Relaxed structures from a DFT study of atomic F adsorbed on bare amorphous HfO2

They can include metastable forms and reference structures, such as a clean host or a free molecule. Learned potentials proposed many of the starting structures, and made any amorphous part.

A slab (FH6Hf28O59, net moment 1 μB), relaxed in r2SCAN+rVV10 with the first 49 atoms held:
94
Lattice="11.0452 0 0 -0.3012 10.8186 0 0 0 28" pbc="T T F"
H 3.936 6.808 5
O 4.146 7.473 5.655
H 0.503 1.544 6.021
H 2.618 3.776 6.006
O 1.034 0.885 6.479
O 1.971 3.436 6.627
H 6.892 8.544 6.691
O 1.544 9.102 6.869
O 9.528 8.735 7.066
Hf 3.057 7.979 7.209
H 4.377 10.627 7.22
O 2.018 6.307 7.3
O 4.565 9.685 7.311
O 6.901 8.257 7.61
Hf -0.088 9.996 7.559
O 10.165 4.413 7.75
Hf 2.333 1.742 7.914
O 4.261 1.958 7.916
Hf 1.026 4.792 7.981
H 6.879 6.044 7.958
O 9.872 0.572 8.287
O 6.962 5.309 8.578
O 7.571 2.533 8.751
Hf 8.725 8.243 8.782
O 1.72 0.124 8.932
Hf 5.617 9.168 9.042
O 1.548 3.061 9.13
Hf 8.717 4.309 9.109
O 3.958 7.954 9.117
Hf 5.618 2.347 9.356
O 9.403 6.454 9.389
O 10.53 9.066 9.431
O 5.564 0.263 9.567
Hf 8.797 1.012 9.78
O 7.66 9.826 9.836
O 0.983 5.385 9.872
O 5.046 4.194 9.951
O 6.887 7.56 9.973
O 9.74 2.813 10.215
Hf 6.206 5.764 10.69
O 1.466 8.172 10.661
Hf 0.733 10.249 10.7
Hf -0.152 6.857 10.828
Hf 0.517 3.438 10.92
O 7.726 4.499 10.956
O 4.279 2.079 11.061
O 6.846 1.814 11.203
Hf 3.387 7.977 11.179
O 5.192 9.052 11.168
O 9.926 0.153 11.282
O 4.138 6.126 11.34
O 0.965 1.475 11.351
O 10.304 5.038 11.593
O 2.817 10.218 11.573
Hf 5.153 0.3 11.662
Hf 7.384 8.721 11.747
Hf 3.968 3.951 11.771
O 9.408 8.062 11.849
O 2.018 4.115 12.17
O 6.76 6.907 12.413
Hf 7.449 3.129 12.62
O 6.659 10.43 12.604
O 5.74 4.467 12.666
O 0.451 9.848 12.71
O 0.499 6.845 12.883
Hf 10.725 1.018 12.994
O 10.955 3.087 13.238
O 3.059 8.14 13.21
O 8.744 1.645 13.377
O 4.449 0.307 13.584
Hf 10.397 5.109 13.57
O 3.769 3.076 13.732
O 8.406 4.694 13.684
Hf 2.293 10.115 13.738
Hf 10.249 8.552 13.791
O 7.966 8.669 13.942
O 1.536 1.11 14.007
O 6.297 2.47 14.108
Hf 1.847 3.137 14.227
Hf 7.626 6.537 14.182
Hf 2.011 6.814 14.325
Hf 7.682 10.781 14.276
O 9.706 10.443 14.433
O 9.623 6.765 14.633
O 0.978 5.024 14.733
O 3.579 5.666 14.733
Hf 5.09 4.385 14.845
O 1.074 8.545 14.882
Hf 5.121 1.33 15.306
O 6.395 5.797 15.413
O 3.313 10.605 15.525
O 6.733 0.273 15.721
F 2.006 2.875 16.113
O 4.893 3.03 16.251

A slab (FH6Hf28O59, net moment 1 μB), relaxed in r2SCAN+rVV10 with the first 49 atoms held:
94
Lattice="11.0452 0 0 -0.3012 10.8186 0 0 0 28" pbc="T T F"
H 3.936 6.808 5
O 4.146 7.473 5.655
H 0.503 1.544 6.021
H 2.618 3.776 6.006
O 1.034 0.885 6.479
O 1.971 3.436 6.627
H 6.892 8.544 6.691
O 1.544 9.102 6.869
O 9.528 8.735 7.066
Hf 3.057 7.979 7.209
H 4.377 10.627 7.22
O 2.018 6.307 7.3
O 4.565 9.685 7.311
O 6.901 8.257 7.61
Hf -0.088 9.996 7.559
O 10.165 4.413 7.75
Hf 2.333 1.742 7.914
O 4.261 1.958 7.916
Hf 1.026 4.792 7.981
H 6.879 6.044 7.958
O 9.872 0.572 8.287
O 6.962 5.309 8.578
O 7.571 2.533 8.751
Hf 8.725 8.243 8.782
O 1.72 0.124 8.932
Hf 5.617 9.168 9.042
O 1.548 3.061 9.13
Hf 8.717 4.309 9.109
O 3.958 7.954 9.117
Hf 5.618 2.347 9.356
O 9.403 6.454 9.389
O 10.53 9.066 9.431
O 5.564 0.263 9.567
Hf 8.797 1.012 9.78
O 7.66 9.826 9.836
O 0.983 5.385 9.872
O 5.046 4.194 9.951
O 6.887 7.56 9.973
O 9.74 2.813 10.215
Hf 6.206 5.764 10.69
O 1.466 8.172 10.661
Hf 0.733 10.249 10.7
Hf -0.152 6.857 10.828
Hf 0.517 3.438 10.92
O 7.726 4.499 10.956
O 4.279 2.079 11.061
O 6.846 1.814 11.203
Hf 3.387 7.977 11.179
O 5.192 9.052 11.168
O 9.967 0.175 11.296
O 4.16 6.118 11.341
O 2.867 10.188 11.264
O 1.008 1.507 11.408
Hf 4.971 0.243 11.642
O 10.323 5.053 11.623
Hf 3.997 3.958 11.742
Hf 7.335 8.745 11.741
O 9.396 8.088 11.81
O 2.031 4.119 12.187
O 6.74 6.906 12.408
Hf 7.457 3.11 12.592
O 5.745 4.442 12.645
O 6.594 10.451 12.604
O 0.558 9.937 12.805
Hf 10.759 1.038 13.041
O 0.468 6.86 12.957
O 2.891 8.195 13.147
O -0.07 3.128 13.197
O 8.747 1.667 13.385
O 4.292 0.124 13.606
O 3.79 2.918 13.628
Hf 10.381 5.16 13.614
O 8.388 4.715 13.681
Hf 10.172 8.568 13.744
O 7.916 8.679 13.912
Hf 1.876 3.267 14.053
O 1.49 1.254 14.239
O 6.297 2.519 14.161
Hf 7.569 6.533 14.181
Hf 2.209 10.013 14.185
Hf 7.622 10.798 14.248
O 3.459 5.429 14.442
Hf 2.063 6.883 14.42
O 9.651 10.454 14.409
O 9.546 6.791 14.641
Hf 5.087 4.314 14.774
O 0.94 4.951 14.848
O 0.785 8.569 14.965
Hf 4.989 1.302 15.168
O 6.291 5.782 15.386
O 6.582 0.237 15.639
O 2.807 8.395 15.637
F 3.304 0.245 15.889
O 4.589 2.993 16.143
